Relaxed surfaces of Sr2SnO4 (Cmce)

Miller indices refer to the conventional cell with roughly a = 5.7 Å, b = 12.6 Å, c = 5.8 Å. A slab's termination, or an adsorbate's site, needn't be the most stable one. Unless it was free, the lattice is the bulk crystal's, which may come from another functional.

A (010) slab (16 O, 4 Sn and 8 Sr atoms), relaxed in r2SCAN+rVV10:
28
Lattice="5.6951 0 0 0 5.7833 0 0 0 25.736" pbc="T T F"
O 2.796 3.174 7.66
O 5.643 5.481 7.66
Sr 0.199 2.997 7.826
Sr 3.047 5.658 7.826
O 1.706 1.198 9.475
O 4.554 1.674 9.475
Sn 2.896 2.876 9.679
Sn 0.049 5.779 9.679
O 1.244 4.104 9.896
O 4.092 4.551 9.896
Sr 2.786 0.053 11.579
Sr 5.633 2.818 11.579
O 0.084 0.253 11.729
O 2.932 2.618 11.729
O 5.602 3.145 13.983
O 2.754 5.51 13.983
Sr 2.901 2.945 14.132
Sr 0.053 5.71 14.132
O 4.442 1.212 15.815
O 1.594 1.659 15.815
Sn 5.637 2.887 16.032
Sn 2.79 5.768 16.032
O 3.98 4.089 16.236
O 1.133 4.566 16.236
Sr 5.487 0.106 17.885
Sr 2.64 2.766 17.885
O 2.89 0.282 18.051
O 0.043 2.589 18.051

A (001) slab (16 O, 4 Sn and 8 Sr atoms), relaxed in r2SCAN+rVV10:
28
Lattice="5.6951 0 0 -2.8475 6.2554 0 0 0 26.9666" pbc="T T F"
O 1.004 6.203 8.102
O 0.258 1.968 8.925
Sr 2.776 1.856 9.109
Sn 5.523 0.025 9.151
Sr -0.072 4.345 9.199
O 3.005 4.278 9.277
O 1.578 0.078 10.395
O 4.497 0.203 10.876
O 0.071 4.203 11.788
Sr 2.84 4.432 11.95
Sn -0.005 6.24 12.02
Sr 0.104 1.846 12.155
O 2.768 2.037 12.224
O -1.57 6.076 13.329
O 1.278 6.076 13.638
O -0.079 2.037 14.742
Sr 2.951 1.846 14.812
Sn 2.842 6.24 14.947
Sr -0.007 4.432 15.016
O 2.918 4.203 15.179
O 1.65 0.203 16.091
O 4.425 0.078 16.572
O 0.158 4.278 17.69
Sn 2.675 0.025 17.816
Sr 2.776 4.345 17.768
Sr -0.072 1.856 17.857
O 3.106 1.968 18.041
O -1.844 6.203 18.865
